Relaxed point defects in Ca3ZrTi2B6O18 (P-3)

Each is one defect in a periodic cell, named by the atoms that it adds and removes. Nearby atoms may have rearranged, and its site needn't be the most stable one. Unless it was free, the lattice is the bulk crystal's, which may come from another functional.

One O vacancy (B24Ca12O71Ti8Zr4, net moment 2 μB), relaxed in r2SCAN:
119
Lattice="-9.7074 0 0 4.8537 -8.4069 0 -14.5612 8.4069 15.7917" pbc="T T T"
B 2.348 -7.089 1.32
O -6.58 -5.913 1.279
O -1.841 0.13 1.325
O 1.002 -6.976 1.392
O -4.361 -4.092 1.423
O 0.568 -4.146 1.394
B -4.86 -2.788 1.432
O -6.215 -2.583 1.381
O -3.986 -1.73 1.379
O -6.873 0.136 1.38
B -2.465 -6.982 1.464
O -3.836 -6.736 1.461
O -1.618 -5.907 1.461
O -9.001 -1.759 1.456
B 0.04 -2.922 1.577
O -1.381 -2.882 1.897
Ti -5.127 -5.619 2.34
Ti 0.037 -5.692 2.588
Ti -7.303 -1.408 2.593
Ti -2.569 -1.174 2.646
B -1.824 -3.511 3.147
O -8.078 -5.349 3.718
O -5.888 -4.402 3.653
O -1.021 -4.394 3.748
B -7.275 -4.232 3.695
O -2.923 -2.923 3.65
B -9.687 0.086 3.74
O -10.078 1.432 3.728
O -7.802 -2.972 3.754
O -5.707 -1.107 3.753
O -10.641 -0.889 3.837
O -8.35 -0.199 3.79
O -3.567 -0.096 3.84
B -4.949 0.027 3.776
O -5.495 1.276 3.79
Ca -4.799 -2.81 5.114
Ca -9.654 -2.74 5.206
Ca -12.055 1.386 5.187
Ca -7.274 1.382 5.238
O -3.996 -4.539 6.53
O -8.901 -4.472 6.621
O -11.524 -2.647 6.642
O -6.646 -2.632 6.633
O -3.784 -1.313 6.65
O -6.477 -0.258 6.646
O -9.138 1.521 6.642
O -13.917 1.56 6.643
B -14.518 2.793 6.639
B -9.682 2.781 6.62
O -11.041 2.938 6.631
B -12.124 -1.413 6.67
B -7.24 -1.399 6.659
O -8.609 -1.295 6.688
O -11.351 -0.281 6.703
O -6.179 2.885 6.659
Zr -7.263 -4.194 7.893
Zr -14.53 0.004 7.909
Zr -9.696 -0.022 7.949
Zr -16.963 4.188 7.888
O -13.167 -2.912 9.14
B -4.827 -2.802 9.143
O -7.869 2.632 9.15
O -10.453 4.47 9.134
O -8.326 -2.927 9.178
B -9.695 -2.825 9.178
O -10.286 -1.586 9.2
O -5.42 -1.565 9.167
O -12.906 0.284 9.19
O -8.043 0.264 9.193
O -15.609 1.289 9.167
O -10.753 1.284 9.187
B -12.119 1.407 9.174
B -7.269 1.397 9.169
O -12.696 2.65 9.162
O -15.323 4.45 9.161
Ca -14.535 2.78 10.649
Ca -9.718 2.804 10.646
Ca -12.144 -1.399 10.655
Ca -7.27 -1.418 10.657
O -14.089 -1.309 12.044
O -15.922 0.21 12.043
O -8.848 1.067 12.049
O -16.487 2.922 12.037
O -18.349 4.403 12.034
O -11.28 5.236 12.039
O -9.222 -1.287 12.073
B -14.566 -0.02 12.08
B -9.713 -0.003 12.092
O -11.072 0.203 12.067
O -13.695 1.041 12.054
O -11.672 2.891 12.052
B -16.991 4.199 12.069
B -12.155 4.177 12.087
O -13.512 4.409 12.076
O -16.139 5.278 12.057
Ti -16.983 1.406 13.175
Ti -12.148 1.372 13.219
Ti -19.422 5.574 13.182
Ti -14.593 5.6 13.203
O -17.462 -0.11 14.316
O -12.679 -0.147 14.338
O -15.431 1.73 14.337
O -10.567 1.686 14.345
O -18.065 2.578 14.342
O -13.204 2.588 14.346
B -19.43 2.77 14.306
B -14.563 2.796 14.323
O -19.934 4.049 14.323
O -17.875 5.899 14.346
O -13.036 5.967 14.335
O -20.506 6.755 14.308
B -21.852 7.007 14.278
B -17.023 6.983 14.341
O -15.065 4.079 14.362
O -15.665 6.764 14.415
Ca -17.018 4.146 15.748
Ca -12.179 4.298 15.694
Ca -19.525 8.348 15.755
Ca -24.185 8.358 15.764
